Relaxed structures from a DFT study of a regular O atom near the interface of SiO2 on the polar faces of 4H-SiC

They can include metastable forms and reference structures, such as a clean host or a free molecule. Learned potentials proposed many of the starting structures, and made any amorphous part.

A reaction's end (C91H9O63Si120, charge +1), relaxed in r2SCAN:
283
Lattice="11.0972 0 0 -0.4268 11.089 0 -0.8096 0.6209 25.9901" pbc="T T T"
C 4.059 4.633 0.501
C 4.929 1.632 0.642
C 3.169 7.623 0.622
C 7.959 1.038 0.73
C 0.97 5.299 0.721
C 6.157 6.861 0.695
C 8.275 9.024 0.696
C 10.849 0.109 0.756
C 1.884 2.38 0.753
C 10.011 3.049 0.778
C 7.031 3.887 0.772
C 9.182 6.064 0.809
C 0.182 8.286 0.797
C 5.302 9.813 0.778
C 2.316 10.557 0.751
Si 3.624 2.896 1.225
Si 2.752 5.851 1.161
Si 6.593 2.172 1.339
Si 5.737 5.128 1.285
Si 7.852 7.319 1.344
Si 4.876 8.082 1.324
Si 1.894 8.816 1.334
Si 7.032 10.318 1.26
Si 1.457 0.658 1.369
Si 0.603 3.576 1.373
Si 8.736 4.314 1.381
Si -0.227 6.583 1.427
Si 9.981 9.497 1.368
Si 4.031 11.04 1.353
Si 9.631 1.362 1.485
C 2.749 5.841 3.121
C 6.593 2.148 3.23
C 3.618 2.896 3.158
C 5.727 5.109 3.191
C 7.874 7.316 3.231
C 4.877 8.069 3.213
C 1.903 8.802 3.227
C 7.032 10.308 3.186
C 4.033 11.033 3.236
C 1.467 0.665 3.254
C 9.6 1.385 3.324
C 0.617 3.607 3.256
C 8.734 4.354 3.258
C -0.223 6.569 3.284
C 9.998 9.518 3.254
Si 3.183 1.176 3.846
Si 5.308 3.384 3.832
Si 2.339 4.123 3.811
Si 7.436 5.592 3.846
Si 4.447 6.338 3.815
Si 1.495 7.069 3.843
Si 6.59 8.568 3.828
Si 6.17 0.426 3.851
Si 0.209 1.893 3.91
Si 8.297 2.63 3.88
Si 10.444 4.841 3.883
Si 9.58 7.801 3.88
Si 3.605 9.304 3.856
Si 0.617 10.023 3.871
Si 8.725 10.748 3.889
C 5.311 3.379 5.74
C 2.342 4.124 5.73
C 7.44 5.593 5.745
C 4.452 6.341 5.726
C 1.491 7.071 5.746
C 6.589 8.562 5.735
C 6.169 0.414 5.751
C 3.183 1.171 5.755
C 0.2 1.895 5.79
C 8.296 2.63 5.767
C 10.441 4.847 5.768
C 9.583 7.804 5.769
C 3.606 9.301 5.757
C 0.62 10.027 5.772
C 8.723 10.752 5.776
Si 1.481 0.667 6.394
Si 9.579 1.394 6.376
Si 6.584 2.136 6.368
Si 3.611 2.891 6.377
Si 0.639 3.627 6.372
Si 8.726 4.359 6.365
Si 5.727 5.109 6.353
Si 2.761 5.842 6.374
Si -0.218 6.576 6.366
Si 7.863 7.325 6.357
Si 4.883 8.065 6.363
Si 1.906 8.796 6.382
Si 10.009 9.529 6.392
Si 7.015 10.275 6.388
Si 4.035 11.024 6.381
C 5.725 5.111 8.246
C 7.861 7.33 8.245
C 1.479 0.67 8.29
C 9.578 1.391 8.255
C 6.58 2.127 8.259
C 3.612 2.886 8.284
C 0.644 3.629 8.258
C 8.73 4.357 8.254
C 2.757 5.842 8.281
C -0.216 6.581 8.253
C 4.885 8.064 8.268
C 1.905 8.796 8.281
C 10.009 9.534 8.286
C 7.015 10.278 8.29
C 4.034 11.02 8.285
Si 10.041 3.106 8.843
Si 6.99 3.857 8.832
Si 9.161 6.112 8.828
Si 7.875 0.919 8.905
Si 4.88 1.651 8.931
Si 1.909 2.401 8.917
Si 4.03 4.608 8.912
Si 1.052 5.347 8.909
Si 6.16 6.831 8.883
Si 3.186 7.566 8.913
Si 0.197 8.3 8.899
Si 8.295 9.044 8.903
Si 5.307 9.785 8.917
Si 2.331 10.523 8.911
Si -0.662 11.266 8.899
C 10.053 3.096 10.711
C 6.982 3.848 10.693
C 9.158 6.113 10.693
C 7.88 0.926 10.823
C 1.906 2.412 10.831
C 4.034 4.61 10.83
C 1.05 5.346 10.829
C 6.159 6.828 10.797
C 3.192 7.57 10.828
C 0.192 8.295 10.799
C 8.293 9.039 10.821
C 5.308 9.787 10.829
C 2.326 10.525 10.806
C -0.665 11.274 10.796
C 4.877 1.651 10.87
Si 8.73 4.344 11.095
Si 1.475 0.678 11.409
Si 9.594 1.421 11.436
Si 6.6 2.16 11.443
Si 5.763 5.088 11.379
Si -0.257 6.563 11.405
Si 7.87 7.284 11.371
Si 1.896 8.803 11.423
Si 10.02 9.547 11.396
Si 7.015 10.29 11.437
Si 3.597 2.901 11.499
Si 0.606 3.624 11.456
Si 2.764 5.849 11.461
Si 4.895 8.068 11.465
Si 4.018 11 11.481
C 8.754 4.301 12.829
C 1.484 0.688 13.268
C 5.797 5.071 13.276
C -0.296 6.536 13.321
C 7.921 7.428 13.291
C 1.875 8.801 13.302
C 10.038 9.591 13.27
C 7.018 10.334 13.33
C 9.607 1.439 13.424
C 6.614 2.181 13.387
C 0.563 3.632 13.419
C 2.788 5.866 13.375
C 4.918 8.07 13.417
C 4.015 10.986 13.408
C 3.572 2.923 13.47
Si 8.376 2.796 13.878
Si 10.198 4.784 13.869
Si 7.568 5.14 13.858
Si 4.551 6.316 13.95
Si 1.426 7.078 13.916
Si 9.66 7.881 13.867
Si 0.636 10.067 13.898
Si 8.738 10.786 13.94
Si 6.152 0.449 13.979
Si 3.161 1.15 13.975
Si 0.242 1.878 14.005
Si 5.319 3.392 13.981
Si 6.615 8.644 13.977
Si 3.545 9.225 14.049
Si 2.243 4.204 14.062
H 7.743 6.812 14.233
C 8.718 4.304 15.18
H 1.255 7.157 15.361
O 9.52 7.959 15.492
O 0.672 10.225 15.543
O 6.053 0.447 15.592
O 2.958 1.033 15.605
O 5.517 3.633 15.602
O 4.812 6.169 15.569
O 6.979 8.591 15.597
O 8.735 10.534 15.571
O 0.434 1.669 15.663
O 1.975 4.49 15.672
O 3.321 8.942 15.661
Si 1.534 0.554 16.245
Si 8.478 9.033 16.155
H 8.662 4.332 16.264
Si 5.178 4.914 16.547
H 10.407 1.777 17.125
Si 2.384 5.135 17.118
O 2.441 6.75 17.101
Si 3.075 8.249 17.131
Si 6.218 0.753 17.162
O 7.449 1.788 17.315
O 3.866 4.562 17.411
O 6.273 5.279 17.667
O 8.746 8.968 17.715
O 4.882 1.461 17.756
O 4.542 8.18 17.788
O 1.224 11.511 17.84
O 6.079 10.403 17.864
O 10.007 1.523 17.967
O 2.085 9.113 18.074
O 1.488 4.58 18.34
Si 8.6 2.156 18.397
O 8.722 3.782 18.506
Si 5.574 9.069 18.647
O 8.947 6.487 18.694
Si 8.387 7.99 18.955
O 6.774 8.065 19.049
Si 1.472 10.329 18.958
Si 4.551 2.216 19.16
O 2.989 2.606 19.281
Si 5.887 5.039 19.273
O 5.487 3.485 19.419
Si 8.71 5.081 19.485
O 0.052 10.019 19.648
Si 1.876 3.702 19.669
H 4.835 5.938 19.735
O 8.141 1.459 19.782
O 4.841 9.558 19.982
O 7.237 5.232 20.142
O 0.524 2.989 20.205
O 2.497 10.67 20.183
O 4.963 1.162 20.302
O 9.042 8.592 20.285
O 9.813 4.872 20.635
Si 4.051 10.765 20.687
Si 10.086 9.7 20.826
O 2.43 4.656 20.883
Si 8.658 1.173 21.285
Si -0.518 3.604 21.302
O 9.246 10.996 21.308
O 9.508 2.486 21.727
O 1.048 6.707 21.752
O -0.231 9.036 22.078
O 7.342 0.933 22.215
Si 1.648 5.258 22.18
O 4.518 10.662 22.233
O 0.407 4.225 22.5
Si 0.192 7.644 22.759
Si 5.619 11.522 23.076
O 9.962 6.801 23.199
O 2.53 5.522 23.51
O 5.216 1.571 23.834
O 1.139 7.92 24.049
O 8.831 4.462 24.095
O 4.101 3.701 24.218
O 9.765 2.032 24.312
O 5.082 5.987 24.31
O 3.936 8.18 24.265
O 6.678 8.245 24.274
O 2.39 10.117 24.33
O 8.707 10.375 24.328
O 6.159 10.653 24.313
O -0.002 11.234 24.328
O 2.615 1.585 24.363
Si 9.588 5.88 24.467
Si 3.678 5.178 24.604
Si 4.068 2.206 24.747
Si 5.322 7.512 24.815
Si 2.442 8.561 24.761
Si 7.317 9.668 24.832
Si 1.497 11.317 24.897
Si 9.631 11.625 24.881
Si 8.797 3.122 25.039
O 7.445 2.139 25.321
O -0.095 5.664 25.281
O 8.548 6.766 25.351
H 0.993 3.011 25.647
H 6.253 4.496 25.667
H -0.647 8.86 25.692
H 4.459 10.444 25.675

A reaction's end (C91H9O63Si120, charge +1), relaxed in r2SCAN:
283
Lattice="11.0972 0 0 -0.4268 11.089 0 -0.8096 0.6209 25.9901" pbc="T T T"
C 4.06 4.633 0.5
C 4.93 1.632 0.642
C 3.17 7.623 0.622
C 7.959 1.038 0.73
C 0.971 5.299 0.721
C 6.157 6.861 0.696
C 8.275 9.025 0.697
C 10.849 0.11 0.757
C 1.884 2.38 0.753
C 10.011 3.049 0.779
C 7.031 3.887 0.773
C 9.182 6.064 0.809
C 0.182 8.287 0.797
C 5.302 9.813 0.778
C 2.316 10.558 0.752
Si 3.625 2.896 1.225
Si 2.753 5.851 1.161
Si 6.594 2.172 1.34
Si 5.737 5.128 1.286
Si 7.852 7.319 1.345
Si 4.876 8.083 1.325
Si 1.895 8.816 1.334
Si 7.032 10.319 1.262
Si 1.458 0.659 1.37
Si 0.604 3.576 1.374
Si 8.736 4.315 1.382
Si -0.226 6.583 1.427
Si 9.982 9.497 1.369
Si 4.032 11.04 1.354
Si 9.632 1.362 1.486
C 2.749 5.841 3.121
C 6.593 2.148 3.232
C 3.619 2.896 3.159
C 5.728 5.109 3.192
C 7.874 7.317 3.231
C 4.877 8.07 3.213
C 1.903 8.803 3.227
C 7.032 10.309 3.188
C 4.033 11.034 3.237
C 1.467 0.666 3.256
C 9.6 1.385 3.325
C 0.617 3.607 3.257
C 8.734 4.354 3.259
C -0.223 6.57 3.284
C 9.998 9.519 3.255
Si 3.183 1.176 3.848
Si 5.309 3.384 3.834
Si 2.339 4.123 3.812
Si 7.437 5.592 3.847
Si 4.447 6.339 3.815
Si 1.496 7.07 3.842
Si 6.59 8.569 3.829
Si 6.17 0.426 3.853
Si 0.208 1.893 3.912
Si 8.297 2.63 3.882
Si 10.444 4.842 3.883
Si 9.581 7.802 3.88
Si 3.605 9.305 3.856
Si 0.617 10.024 3.872
Si 8.725 10.748 3.89
C 5.312 3.378 5.742
C 2.342 4.123 5.73
C 7.442 5.595 5.745
C 4.453 6.342 5.726
C 1.492 7.072 5.744
C 6.589 8.564 5.736
C 6.169 0.415 5.753
C 3.182 1.171 5.757
C 0.198 1.895 5.793
C 8.296 2.63 5.768
C 10.442 4.848 5.767
C 9.583 7.806 5.769
C 3.606 9.302 5.757
C 0.619 10.027 5.774
C 8.722 10.753 5.779
Si 1.479 0.667 6.396
Si 9.576 1.394 6.381
Si 6.585 2.136 6.372
Si 3.611 2.892 6.377
Si 0.638 3.627 6.373
Si 8.727 4.36 6.365
Si 5.729 5.11 6.353
Si 2.761 5.842 6.373
Si -0.217 6.577 6.364
Si 7.864 7.327 6.358
Si 4.883 8.066 6.363
Si 1.905 8.796 6.382
Si 10.008 9.529 6.395
Si 7.014 10.276 6.389
Si 4.035 11.024 6.382
C 8.731 4.358 8.25
C 5.726 5.112 8.243
C -0.212 6.582 8.247
C 7.863 7.335 8.245
C 1.476 0.671 8.293
C 9.573 1.39 8.264
C 6.582 2.127 8.266
C 3.612 2.887 8.284
C 0.643 3.628 8.258
C 2.759 5.842 8.278
C 4.885 8.065 8.269
C 1.905 8.797 8.28
C 10.007 9.535 8.291
C 7.012 10.28 8.295
C 4.033 11.021 8.289
Si 10.039 3.107 8.848
Si 6.994 3.862 8.832
Si 9.165 6.113 8.824
Si 7.872 0.916 8.916
Si 4.879 1.655 8.931
Si 1.908 2.402 8.919
Si 4.032 4.61 8.912
Si 1.053 5.346 8.905
Si 6.163 6.831 8.883
Si 3.186 7.565 8.911
Si 0.197 8.3 8.899
Si 8.293 9.049 8.908
Si 5.305 9.784 8.916
Si 2.327 10.523 8.91
Si -0.665 11.267 8.907
C 10.05 3.093 10.715
C 6.987 3.855 10.689
C 9.166 6.118 10.678
C 1.907 2.411 10.832
C 4.038 4.612 10.826
C 1.052 5.342 10.821
C 6.167 6.831 10.788
C 3.191 7.568 10.825
C 0.193 8.296 10.797
C 8.286 9.052 10.832
C 5.3 9.785 10.843
C 2.322 10.526 10.805
C -0.669 11.275 10.806
C 7.872 0.917 10.857
C 4.877 1.656 10.869
Si 8.735 4.353 11.106
Si 1.471 0.68 11.411
Si 6.599 2.18 11.44
Si 5.769 5.095 11.389
Si -0.252 6.56 11.399
Si 7.885 7.287 11.383
Si 1.898 8.801 11.422
Si 10.021 9.545 11.403
Si 6.994 10.278 11.429
Si 9.593 1.427 11.459
Si 3.596 2.908 11.498
Si 0.605 3.623 11.457
Si 2.763 5.844 11.455
Si 4.896 8.052 11.46
Si 4.008 11.008 11.47
C 8.748 4.328 12.833
C 1.474 0.681 13.271
C 5.817 5.093 13.274
C -0.273 6.531 13.304
C 7.929 7.237 13.282
C 1.893 8.8 13.301
C 10.037 9.552 13.278
C 9.594 1.456 13.448
C 6.619 2.219 13.377
C 0.568 3.629 13.415
C 2.784 5.861 13.366
C 4.924 8.051 13.412
C 7.044 10.28 13.406
C 4.006 10.993 13.398
C 3.58 2.93 13.469
Si 7.644 5.413 13.811
Si 8.369 2.882 13.903
Si 10.204 4.792 13.862
Si 4.544 6.292 13.934
Si 1.429 7.076 13.908
Si 9.619 7.805 13.86
Si 0.639 10.048 13.901
Si 6.064 0.568 13.963
Si 3.144 1.164 13.972
Si 0.238 1.885 14.009
Si 5.333 3.445 13.974
Si 6.671 8.385 13.969
Si 8.811 10.787 13.957
Si 2.243 4.203 14.057
Si 3.562 9.218 14.052
H 6.714 10.249 14.471
C 8.724 4.404 15.165
H 1.262 7.157 15.354
O 9.553 7.929 15.491
O 0.674 10.219 15.545
O 6.046 0.476 15.574
O 2.961 1.028 15.602
O 5.51 3.637 15.603
O 4.796 6.172 15.56
O 7.006 8.537 15.591
O 8.735 10.501 15.579
O 0.438 1.667 15.666
O 1.982 4.49 15.668
O 3.338 8.952 15.664
Si 1.535 0.551 16.244
Si 8.51 8.984 16.155
H 8.7 4.444 16.25
Si 5.181 4.924 16.541
H 10.412 1.793 17.126
Si 2.387 5.138 17.113
O 2.437 6.755 17.097
Si 3.08 8.248 17.129
Si 6.213 0.761 17.163
O 7.446 1.787 17.312
O 3.87 4.573 17.412
O 6.271 5.294 17.665
O 8.76 8.95 17.716
O 4.875 1.455 17.758
O 4.548 8.169 17.786
O 6.076 10.394 17.821
O 1.227 11.509 17.84
O 10.004 1.522 17.959
O 2.097 9.116 18.074
O 1.487 4.587 18.334
Si 8.599 2.154 18.396
O 8.716 3.775 18.52
Si 5.577 9.071 18.634
O 8.943 6.48 18.702
Si 8.39 7.983 18.962
Si 1.475 10.328 18.958
O 6.778 8.076 19.05
Si 4.543 2.223 19.159
O 2.981 2.608 19.272
Si 5.88 5.046 19.266
O 5.484 3.489 19.406
Si 8.701 5.076 19.494
O 0.054 10.013 19.645
Si 1.871 3.707 19.662
H 4.827 5.941 19.735
O 8.141 1.443 19.775
O 4.847 9.582 19.96
O 7.226 5.233 20.145
O 0.517 2.996 20.197
O 2.496 10.672 20.186
O 4.953 1.176 20.308
O 9.046 8.587 20.29
O 9.802 4.873 20.647
Si 4.05 10.774 20.683
Si 10.091 9.696 20.826
O 2.429 4.654 20.879
Si 8.658 1.166 21.281
Si -0.521 3.603 21.301
O 9.251 10.992 21.307
O 9.507 2.481 21.721
O 1.049 6.702 21.752
O -0.224 9.034 22.078
O 7.343 0.928 22.211
Si 1.648 5.253 22.179
O 4.523 10.657 22.226
O 0.408 4.219 22.499
Si 0.195 7.641 22.759
Si 5.62 11.519 23.074
O 9.964 6.801 23.2
O 2.531 5.515 23.508
O 5.214 1.566 23.829
O 1.143 7.916 24.048
O 8.832 4.462 24.094
O 4.108 3.7 24.219
O 9.763 2.032 24.31
O 5.082 5.988 24.309
O 3.938 8.182 24.265
O 6.679 8.244 24.274
O 2.389 10.117 24.329
O 8.708 10.374 24.328
O 6.159 10.651 24.311
O -0.002 11.236 24.327
O 2.616 1.586 24.363
Si 9.589 5.879 24.467
Si 3.68 5.177 24.604
Si 4.071 2.205 24.746
Si 5.322 7.512 24.815
Si 2.443 8.562 24.762
Si 7.317 9.667 24.833
Si 1.497 11.319 24.897
Si 9.631 11.626 24.88
Si 8.796 3.122 25.039
O 7.443 2.14 25.322
O -0.094 5.663 25.281
O 8.549 6.766 25.352
H 0.993 3.011 25.648
H 6.253 4.495 25.668
H -0.647 8.861 25.692
H 4.46 10.445 25.676

A reaction's end (C91H9O63Si120, charge +1), relaxed in r2SCAN:
283
Lattice="11.0972 0 0 -0.4268 11.089 0 -0.8096 0.6209 25.9901" pbc="T T T"
C 4.059 4.633 0.499
C 4.929 1.632 0.642
C 3.17 7.624 0.623
C 7.958 1.039 0.729
C 0.97 5.3 0.72
C 6.157 6.862 0.695
C 8.276 9.025 0.698
C 2.315 10.558 0.75
C 10.848 0.111 0.755
C 1.884 2.381 0.751
C 10.011 3.05 0.776
C 7.03 3.888 0.771
C 9.182 6.065 0.808
C 0.182 8.288 0.796
C 5.301 9.814 0.778
Si 3.623 2.897 1.226
Si 2.752 5.852 1.162
Si 6.593 2.174 1.341
Si 5.737 5.129 1.287
Si 7.852 7.319 1.346
Si 4.876 8.084 1.327
Si 1.894 8.817 1.335
Si 7.031 10.319 1.262
Si 1.457 0.66 1.37
Si 0.603 3.577 1.374
Si 8.735 4.316 1.382
Si -0.227 6.584 1.427
Si 9.982 9.498 1.37
Si 4.031 11.041 1.354
Si 9.63 1.363 1.486
C 2.748 5.842 3.12
C 6.591 2.15 3.23
C 3.617 2.898 3.157
C 5.726 5.111 3.19
C 7.873 7.318 3.23
C 4.876 8.071 3.212
C 1.902 8.805 3.226
C 7.031 10.311 3.186
C 4.031 11.035 3.236
C 1.465 0.668 3.253
C 9.599 1.387 3.323
C 0.616 3.608 3.256
C 8.733 4.355 3.257
C -0.224 6.571 3.282
C 9.998 9.521 3.253
Si 3.181 1.178 3.847
Si 5.306 3.386 3.834
Si 2.337 4.125 3.812
Si 7.435 5.593 3.847
Si 4.445 6.34 3.815
Si 1.494 7.071 3.843
Si 6.589 8.57 3.829
Si 6.168 0.428 3.852
Si 0.207 1.895 3.911
Si 8.295 2.632 3.882
Si 10.442 4.843 3.883
Si 9.579 7.804 3.88
Si 3.604 9.306 3.856
Si 0.616 10.026 3.871
Si 8.723 10.75 3.889
C 6.166 0.418 5.75
C 5.309 3.381 5.739
C 2.339 4.126 5.729
C 7.438 5.596 5.743
C 4.45 6.343 5.725
C 1.489 7.074 5.744
C 6.587 8.566 5.733
C 3.18 1.174 5.755
C 0.197 1.898 5.79
C 8.294 2.633 5.767
C 10.439 4.85 5.767
C 9.581 7.808 5.767
C 3.604 9.304 5.756
C 0.618 10.03 5.77
C 8.721 10.756 5.775
Si 1.478 0.67 6.396
Si 9.576 1.397 6.379
Si 6.582 2.139 6.37
Si 3.609 2.894 6.378
Si 0.636 3.63 6.374
Si 8.724 4.362 6.367
Si 5.725 5.112 6.354
Si 2.758 5.845 6.374
Si -0.22 6.579 6.366
Si 7.861 7.328 6.356
Si 4.88 8.068 6.362
Si 1.903 8.799 6.382
Si 10.007 9.533 6.392
Si 7.012 10.279 6.387
Si 4.033 11.027 6.381
C 5.722 5.115 8.244
C -0.218 6.585 8.25
C 7.858 7.336 8.239
C 1.474 0.674 8.292
C 9.573 1.396 8.258
C 6.577 2.131 8.259
C 3.608 2.889 8.284
C 0.64 3.632 8.259
C 8.727 4.362 8.252
C 2.754 5.845 8.279
C 4.882 8.067 8.265
C 1.902 8.801 8.279
C 10.007 9.539 8.283
C 7.011 10.284 8.286
C 4.029 11.025 8.285
Si 10.035 3.111 8.849
Si 6.988 3.862 8.835
Si 9.157 6.118 8.827
Si 7.87 0.923 8.908
Si 4.878 1.657 8.932
Si 1.905 2.405 8.921
Si 4.028 4.612 8.913
Si 1.048 5.35 8.908
Si 6.159 6.834 8.882
Si 3.182 7.569 8.909
Si 0.194 8.305 8.899
Si 8.293 9.05 8.897
Si 5.304 9.789 8.912
Si 2.326 10.527 8.911
Si -0.668 11.27 8.905
C 10.045 3.102 10.717
C 6.979 3.854 10.693
C 9.155 6.125 10.685
C 7.873 0.93 10.829
C 1.901 2.414 10.834
C 4.031 4.614 10.828
C 1.045 5.348 10.825
C 6.16 6.834 10.79
C 3.183 7.572 10.824
C 0.189 8.301 10.799
C 8.291 9.05 10.803
C 5.304 9.79 10.826
C 2.32 10.529 10.806
C -0.673 11.279 10.805
C 4.874 1.656 10.869
Si 8.725 4.358 11.109
Si 1.467 0.681 11.412
Si 6.598 2.171 11.449
Si 5.763 5.095 11.391
Si -0.261 6.566 11.399
Si 7.874 7.304 11.382
Si 4.889 8.065 11.444
Si 1.891 8.806 11.422
Si 10.011 9.549 11.397
Si 7.017 10.289 11.424
Si 9.584 1.433 11.45
Si 3.594 2.906 11.5
Si 0.598 3.626 11.459
Si 2.758 5.847 11.457
Si 4.013 11.005 11.473
C 8.73 4.346 12.837
C 1.47 0.682 13.276
C 5.807 5.084 13.277
C -0.294 6.539 13.311
C 7.89 7.28 13.315
C 1.873 8.802 13.307
C 10.011 9.563 13.282
C 7.019 10.289 13.337
C 9.579 1.46 13.442
C 6.612 2.183 13.393
C 0.557 3.632 13.42
C 2.776 5.866 13.372
C 4.905 8.06 13.406
C 4.012 10.986 13.402
C 3.575 2.925 13.471
Si 7.622 5.429 13.817
Si 9.595 7.82 13.844
Si 8.348 2.884 13.894
Si 10.188 4.795 13.865
Si 4.545 6.297 13.929
Si 1.415 7.078 13.909
Si 6.639 8.539 13.863
Si 0.618 10.055 13.898
Si 8.734 10.791 13.926
Si 6.152 0.443 13.954
Si 3.155 1.154 13.97
Si 0.224 1.882 14.006
Si 5.336 3.417 13.972
Si 3.545 9.229 14.038
Si 2.239 4.199 14.053
C 8.709 4.41 15.166
H 1.247 7.161 15.356
O 9.505 7.93 15.493
O 6.059 0.389 15.578
O 2.96 1.019 15.605
O 5.5 3.629 15.608
O 4.808 6.186 15.561
O 0.658 10.214 15.551
O 8.739 10.538 15.581
O 0.432 1.665 15.669
O 1.986 4.482 15.67
O 6.971 8.617 15.667
O 3.371 8.946 15.67
Si 1.531 0.55 16.239
Si 8.62 9.059 16.197
H 6.326 9.172 16.168
H 8.687 4.447 16.252
Si 5.183 4.926 16.529
Si 6.212 0.706 17.144
H 10.408 1.774 17.123
Si 2.388 5.133 17.108
O 2.431 6.752 17.094
Si 3.077 8.239 17.126
O 7.432 1.736 17.325
O 3.876 4.587 17.415
O 6.277 5.307 17.651
O 6.097 10.28 17.732
O 4.877 1.339 17.802
O 4.541 8.146 17.817
O 8.785 8.966 17.758
O 1.22 11.503 17.84
O 9.993 1.491 17.95
O 2.1 9.112 18.072
O 1.49 4.584 18.332
Si 8.591 2.124 18.395
O 8.708 3.747 18.509
O 8.951 6.464 18.695
Si 5.574 9.037 18.671
Si 8.407 7.961 18.987
Si 1.477 10.325 18.955
O 6.792 8.055 19.062
Si 4.551 2.196 19.157
O 2.996 2.61 19.247
Si 5.89 5.017 19.244
O 5.524 3.449 19.334
Si 8.706 5.049 19.48
O 0.06 10.001 19.649
Si 1.88 3.699 19.653
H 4.827 5.884 19.741
O 8.138 1.413 19.776
O 4.886 9.634 19.967
O 7.231 5.212 20.129
O 0.532 2.977 20.189
O 2.505 10.661 20.182
O 9.064 8.559 20.312
O 4.931 1.205 20.364
O 9.812 4.848 20.627
Si 4.046 10.791 20.71
Si -0.992 9.683 20.839
O 2.436 4.643 20.875
Si 8.66 1.148 21.285
Si -0.51 3.583 21.291
O 9.25 10.971 21.308
O 9.516 2.462 21.708
O 1.051 6.689 21.748
O -0.204 9.028 22.087
O 7.344 0.914 22.212
Si 1.653 5.241 22.175
O 4.521 10.645 22.245
O 0.413 4.204 22.489
Si 0.204 7.628 22.765
Si 5.622 11.516 23.086
O 9.967 6.795 23.196
O 2.534 5.505 23.503
O 5.215 1.569 23.828
O 8.831 4.46 24.09
O 1.152 7.899 24.051
O 4.113 3.7 24.22
O 9.757 2.031 24.306
O 5.081 5.991 24.305
O 3.94 8.186 24.265
O 6.679 8.246 24.272
O 2.379 10.112 24.324
O 8.709 10.373 24.326
O 6.162 10.652 24.323
O -0.003 11.242 24.323
O 2.62 1.582 24.359
Si 9.587 5.877 24.468
Si 3.682 5.175 24.605
Si 4.071 2.205 24.749
Si 5.323 7.513 24.817
Si 2.445 8.56 24.766
Si 7.321 9.665 24.838
Si 1.496 11.318 24.897
Si 9.63 11.627 24.881
Si 8.794 3.123 25.039
O 7.441 2.141 25.32
O -0.096 5.662 25.28
O 8.546 6.765 25.348
H 0.992 3.013 25.646
H 6.252 4.497 25.666
H -0.648 8.863 25.69
H 4.457 10.444 25.675
